Relaxed structures from a DFT study of rock-salt MgO with 4 Be for Mg in 16 formula units; one quasi-random cell, (111) film at +1% biaxial strain

They can include metastable forms, forms that only their symmetry keeps from distorting, and reference structures, such as a clean host or a free molecule. Many lattices were held, and may come from another functional. Learned potentials proposed many of the starting structures, and made any amorphous part.

A crystal, started in the rock salt structure (4 Be, 12 Mg and 16 O atoms), loosely relaxed in PBEsol while clamped as a (111) film:
32
Lattice="4.122 4.1532 4.0722 4.278 4.2926 -4.3604 -4.079 4.2211 -4.2223" pbc="T T T"
Be 0.663 6.959 -6.925
O 2.204 10.442 -6.501
O 0.215 8.337 -6.358
Mg 4.256 8.426 -4.429
Mg 2.093 6.3 -4.28
Mg -1.918 6.361 -4.331
Mg 0.172 8.355 -4.28
O 4.323 10.543 -4.313
O -2.165 4.268 -4.07
O 0.055 6.322 -4.12
O 2.223 8.453 -4.095
Be 2.662 8.915 -2.642
Be -1.83 4.574 -2.476
O 6.195 10.509 -2.402
Mg 2.245 4.101 -2.257
Mg 4.165 6.2 -2.271
O 4.09 8.304 -2.296
Mg 6.219 8.446 -2.271
O 2.09 10.384 -2.301
O 2.127 6.096 -2.19
O -0.268 4.189 -2.136
Mg 0.112 6.356 -2.104
Be 0.445 8.754 -0.584
Mg 2.12 6.22 -0.197
Mg 6.274 6.335 -0.208
O 6.127 8.346 -0.219
Mg 4.131 8.414 -0.245
O -0.002 1.928 -0.058
O 2.043 4.123 -0.07
O 4.142 6.25 -0.137
Mg 4.021 6.273 1.905
O 4.029 4.183 2.178

A crystal, started in the rock salt structure (4 Be, 12 Mg and 16 O atoms), relaxed in PBEsol while clamped as a (111) film:
32
Lattice="4.1691 4.1489 4.0772 4.2937 4.2912 -4.3588 -4.0947 4.2226 -4.2239" pbc="T T T"
O 0.343 8.484 -6.649
Be 1.857 7.997 -6.246
O 2.225 8.448 -4.767
O 0.124 6.291 -4.5
Mg 2.291 10.476 -4.538
Mg 2.351 6.393 -4.378
Mg 0.199 8.446 -4.405
O 2.493 4.283 -4.279
Mg -2.046 6.259 -4.249
Be 4.099 12.167 -4.062
Mg 4.381 6.458 -2.379
O 0.3 8.415 -2.39
O 2.405 10.539 -2.357
O 0.279 4.267 -2.261
Mg 0.036 6.272 -2.288
O 2.201 6.508 -2.295
O 4.439 8.606 -2.333
O -1.896 2.227 -2.151
Mg 2.26 4.256 -2.19
Mg 0.19 2.172 -2.137
Be 3.833 9.999 -1.955
Be 1.737 8.037 -1.85
O 2.231 8.375 -0.411
O 4.338 6.328 -0.247
O 0.088 6.391 -0.207
Mg 4.283 8.35 -0.189
O 0.076 2.273 -0.067
Mg 0.071 4.282 -0.131
O 2.245 4.297 -0.148
Mg 2.194 6.347 -0.097
O 2.137 2.251 1.977
Mg 2.229 4.269 1.984

A crystal, started in the rock salt structure (4 Be, 12 Mg and 16 O atoms), relaxed in r2SCAN+rVV10 while clamped as a (111) film:
32
Lattice="4.1491 4.1277 4.0562 4.279 4.273 -4.343 -4.0726 4.2021 -4.2046" pbc="T T T"
O 0.345 8.448 -6.62
Be 1.851 7.955 -6.213
O 2.221 8.407 -4.745
O 0.129 6.262 -4.479
Mg 2.287 10.425 -4.526
Mg 2.349 6.363 -4.362
Mg 0.202 8.408 -4.388
O 2.475 4.263 -4.263
Mg -2.03 6.233 -4.232
Be 4.072 12.1 -4.037
Mg 4.367 6.429 -2.375
O 0.302 8.374 -2.384
O 2.401 10.496 -2.354
O 0.28 4.247 -2.251
Mg 0.039 6.241 -2.284
O 2.195 6.469 -2.287
O 4.426 8.566 -2.331
Mg 2.25 4.244 -2.18
O -1.883 2.217 -2.142
Mg 0.193 2.164 -2.131
Be 3.811 9.941 -1.947
Be 1.725 7.992 -1.839
O 2.238 8.338 -0.423
O 4.323 6.298 -0.251
O 0.091 6.363 -0.212
Mg 4.278 8.311 -0.192
O 0.079 2.262 -0.07
Mg 0.074 4.263 -0.134
O 2.236 4.277 -0.149
Mg 2.192 6.319 -0.1
O 2.128 2.239 1.966
Mg 2.22 4.249 1.97

A crystal, started in the rock salt structure (4 Be, 12 Mg and 16 O atoms), relaxed in LDA while clamped as a (111) film:
32
Lattice="4.1152 4.0989 4.0305 4.2319 4.2335 -4.2973 -4.0497 4.1733 -4.1701" pbc="T T T"
O 0.321 8.383 -6.552
Be 1.836 7.912 -6.171
O 2.191 8.344 -4.694
Mg 2.252 10.351 -4.466
O 0.117 6.216 -4.437
Mg 2.305 6.312 -4.321
Mg 0.187 8.343 -4.35
O 2.447 4.226 -4.225
Mg -2.025 6.191 -4.196
Be 4.047 12.035 -4.013
O 0.283 8.311 -2.351
Mg 0.031 6.196 -2.255
O 2.165 6.424 -2.256
Mg 4.315 6.371 -2.339
O 4.367 8.492 -2.293
O 2.36 10.407 -2.318
O 0.263 4.211 -2.227
Mg 2.228 4.204 -2.161
Mg 0.182 2.141 -2.11
O -1.882 2.199 -2.122
Be 3.787 9.888 -1.932
Be 1.714 7.945 -1.823
O 2.184 8.272 -0.384
O 4.272 6.247 -0.234
O 0.082 6.315 -0.194
Mg 4.223 8.248 -0.181
O 0.07 2.235 -0.065
Mg 0.062 4.228 -0.126
O 2.208 4.234 -0.14
Mg 2.158 6.264 -0.092
O 2.108 2.216 1.958
Mg 2.199 4.215 1.964
